Relaxed structures from a DFT study of gaseous Hf(OtBu)4; name: tetrakis(tert-butoxo)hafnium

They can include metastable forms and fragments. An ion may have rearranged or come apart. Learned potentials proposed many of the starting structures.

The neutral form of Hf(OtBu)4 (16 C, 36 H, 1 Hf and 4 O atoms, singlet), relaxed in ωB97X-D3(BJ):
57
pbc="F F F"
Hf -0.405 0.031 -0.135
C 0.857 -3.805 0.232
C 1.633 -2.604 -0.315
C 2.074 -2.855 -1.759
C 2.84 -2.289 0.573
O 0.775 -1.483 -0.306
H 0.518 -3.602 1.259
H -0.03 -3.999 -0.392
H 1.483 -4.712 0.242
H 2.612 -1.976 -2.15
H 1.196 -3.035 -2.399
H 2.741 -3.729 -1.825
H 2.508 -2.08 1.603
H 3.369 -1.401 0.194
H 3.546 -3.134 0.599
C -4.128 -1.097 1.72
C -2.673 -0.778 2.072
C -1.993 -1.993 2.711
C -2.595 0.435 3.005
O -1.991 -0.464 0.875
H -4.597 -0.23 1.228
H -4.171 -1.951 1.027
H -4.71 -1.346 2.622
H -2.496 -2.29 3.645
H -0.941 -1.76 2.944
H -2.012 -2.846 2.015
H -1.543 0.68 3.222
H -3.114 0.242 3.957
H -3.059 1.311 2.525
C 2.853 1.749 1.31
C 1.445 2.348 1.373
C 1.372 3.646 0.564
C 1.026 2.59 2.826
O 0.545 1.422 0.804
H 2.886 0.796 1.861
H 3.598 2.433 1.746
H 3.134 1.55 0.263
H 0.348 4.05 0.588
H 1.642 3.455 -0.486
H 2.058 4.407 0.97
H 1.694 3.316 3.317
H 1.058 1.647 3.393
H -0.003 2.981 2.862
C -0.132 -0.121 -4.015
C -0.725 1.058 -3.235
C -2.077 1.47 -3.822
C 0.247 2.243 -3.231
O -0.932 0.648 -1.899
H 0.823 -0.433 -3.564
H 0.048 0.147 -5.068
H -0.822 -0.979 -3.985
H -2.779 0.623 -3.786
H -1.973 1.797 -4.869
H -2.507 2.298 -3.237
H 1.213 1.941 -2.793
H 0.43 2.615 -4.252
H -0.163 3.066 -2.626

The cation of Hf(OtBu)4 (16 C, 36 H, 1 Hf and 4 O atoms, charge +1, doublet), relaxed in ωB97X-D3(BJ):
57
pbc="F F F"
Hf -0.392 -0.124 -0.15
C 3.155 -1.098 -2.232
C 2.617 0.116 -1.476
C 3.511 0.47 -0.288
C 2.429 1.312 -2.408
O 1.327 -0.239 -0.957
H 4.15 -0.885 -2.649
H 2.485 -1.362 -3.066
H 3.247 -1.964 -1.557
H 3.092 1.323 0.269
H 4.521 0.745 -0.628
H 3.599 -0.387 0.398
H 2.017 2.17 -1.854
H 3.39 1.618 -2.848
H 1.739 1.057 -3.227
C -0.001 -3.614 -1.597
C -0.662 -3.322 -0.157
C 0.444 -3.224 0.892
C -1.721 -4.389 0.122
O -1.246 -2.114 -0.422
H 0.75 -2.848 -1.827
H -0.779 -3.656 -2.368
H 0.474 -4.598 -1.47
H 0.931 -4.201 1.021
H 0.012 -2.919 1.857
H 1.215 -2.495 0.597
H -1.247 -5.38 0.184
H -2.484 -4.401 -0.669
H -2.209 -4.173 1.084
C -0.147 -0.487 4.034
C -0.171 0.674 3.042
C -1.378 1.581 3.272
C 1.136 1.465 3.081
O -0.294 0.111 1.727
H 0.714 -1.145 3.836
H -1.073 -1.078 3.957
H -0.063 -0.113 5.065
H -1.336 2.04 4.272
H -2.314 1.005 3.196
H -1.401 2.388 2.524
H 1.991 0.807 2.862
H 1.117 2.278 2.338
H 1.29 1.913 4.074
C -2.288 2.247 -2.964
C -2.155 2.346 -1.446
C -1.268 3.522 -1.041
C -3.521 2.422 -0.767
O -1.511 1.146 -0.989
H -2.777 3.146 -3.369
H -2.893 1.371 -3.242
H -1.295 2.153 -3.432
H -1.146 3.555 0.053
H -0.274 3.433 -1.507
H -1.712 4.476 -1.364
H -4.06 3.328 -1.082
H -3.405 2.451 0.328
H -4.133 1.546 -1.034

The anion of Hf(OtBu)4 (16 C, 36 H, 1 Hf and 4 O atoms, charge -1, doublet), relaxed in ωB97X-D3(BJ):
57
pbc="F F F"
Hf 0.207 0.278 -0.244
C 0.567 -3.417 -0.42
C 1.822 -2.533 -0.495
C 2.306 -2.445 -1.951
C 2.93 -3.124 0.392
O 1.522 -1.249 -0.03
H 0.202 -3.458 0.62
H -0.224 -2.978 -1.047
H 0.771 -4.447 -0.763
H 3.208 -1.812 -2.004
H 1.521 -1.978 -2.563
H 2.548 -3.441 -2.363
H 2.583 -3.189 1.436
H 3.816 -2.469 0.368
H 3.228 -4.133 0.057
C -1.664 3.318 1.177
C -2.287 1.919 1.045
C -3.746 2.036 0.574
C -2.234 1.199 2.403
O -1.573 1.185 0.094
H -0.609 3.215 1.471
H -1.704 3.835 0.204
H -2.194 3.934 1.926
H -4.357 2.63 1.276
H -4.193 1.033 0.48
H -3.78 2.518 -0.417
H -2.654 0.185 2.302
H -2.805 1.742 3.176
H -1.186 1.109 2.723
C 3.43 1.267 1.418
C 2.121 1.268 2.223
C 2.028 2.549 3.069
C 2.076 0.032 3.135
O 1.031 1.231 1.35
H 3.475 0.357 0.8
H 4.317 1.302 2.076
H 3.453 2.139 0.745
H 1.081 2.557 3.634
H 2.04 3.433 2.411
H 2.866 2.63 3.785
H 2.927 0.01 3.84
H 2.097 -0.874 2.511
H 1.139 0.03 3.717
C -1.802 0.911 -3.365
C -1.563 -0.529 -2.882
C -1.173 -1.422 -4.072
C -2.841 -1.068 -2.218
O -0.523 -0.547 -1.951
H -2.058 1.544 -2.502
H -2.616 0.964 -4.109
H -0.879 1.308 -3.82
H -0.245 -1.046 -4.532
H -1.964 -1.449 -4.842
H -0.986 -2.451 -3.723
H -3.079 -0.445 -1.343
H -3.698 -1.064 -2.914
H -2.675 -2.102 -1.872
